Relaxed crystal structures

NaAuSb (P63/mmc), relaxed in r2SCAN:
{"group": "P6_3/mmc", "cell": {"a": 4.631, "c": 8.1}, "sites": [["Na", "2a", 0, 0, 0], ["Au", "2c", "1/3", "2/3", 0.25], ["Sb", "2d", "1/3", "2/3", 0.75]]}

Na2AuGa (P63/mmc), relaxed in r2SCAN:
{"group": "P6_3/mmc", "cell": {"a": 4.547, "c": 9.808}, "sites": [["Ga", "2b", 0, 0, 0.25], ["Au", "2c", "1/3", "2/3", 0.25], ["Na", "4f", "1/3", "2/3", 0.5826]]}

Na2Au3Si (R-3m), relaxed in r2SCAN:
{"group": "R-3m", "cell": {"a": 5.689, "c": 12.067}, "sites": [["Na", "6c", 0, 0, 0.3765], ["Au", "9d", 0.5, 0, 0.5], ["Si", "3a", 0, 0, 0]]}

NaAuSi (Imm2), relaxed in r2SCAN:
{"group": "Imm2", "cell": {"a": 4.297, "b": 7.243, "c": 7.306}, "sites": [["Na", "2a", 0, 0, 0.54], ["Na", "2b", 0, 0.5, 0.4103], ["Si", "4d", 0, 0.1675, 0.1448], ["Au", "4d", 0, 0.2913, 0.8228]]}

NaAuSi (P-6m2), relaxed in r2SCAN:
{"group": "P-6m2", "cell": {"a": 4.374, "c": 7.015}, "sites": [["Na", "1a", 0, 0, 0], ["Na", "1b", 0, 0, 0.5], ["Si", "2h", "1/3", "2/3", 0.1813], ["Au", "2i", "2/3", "1/3", 0.2271]]}

Na2Au3Be (R-3m), relaxed in r2SCAN:
{"group": "R-3m", "cell": {"a": 5.592, "c": 11.737}, "sites": [["Na", "6c", 0, 0, 0.3783], ["Au", "9d", 0.5, 0, 0.5], ["Be", "3a", 0, 0, 0]]}

NaAuPb (Imm2), relaxed in r2SCAN:
{"group": "Imm2", "cell": {"a": 4.859, "b": 7.634, "c": 8.275}, "sites": [["Na", "2a", 0, 0, 0.53], ["Na", "2b", 0, 0.5, 0.4225], ["Pb", "4d", 0, 0.2025, 0.1344], ["Au", "4d", 0, 0.3122, 0.8085]]}
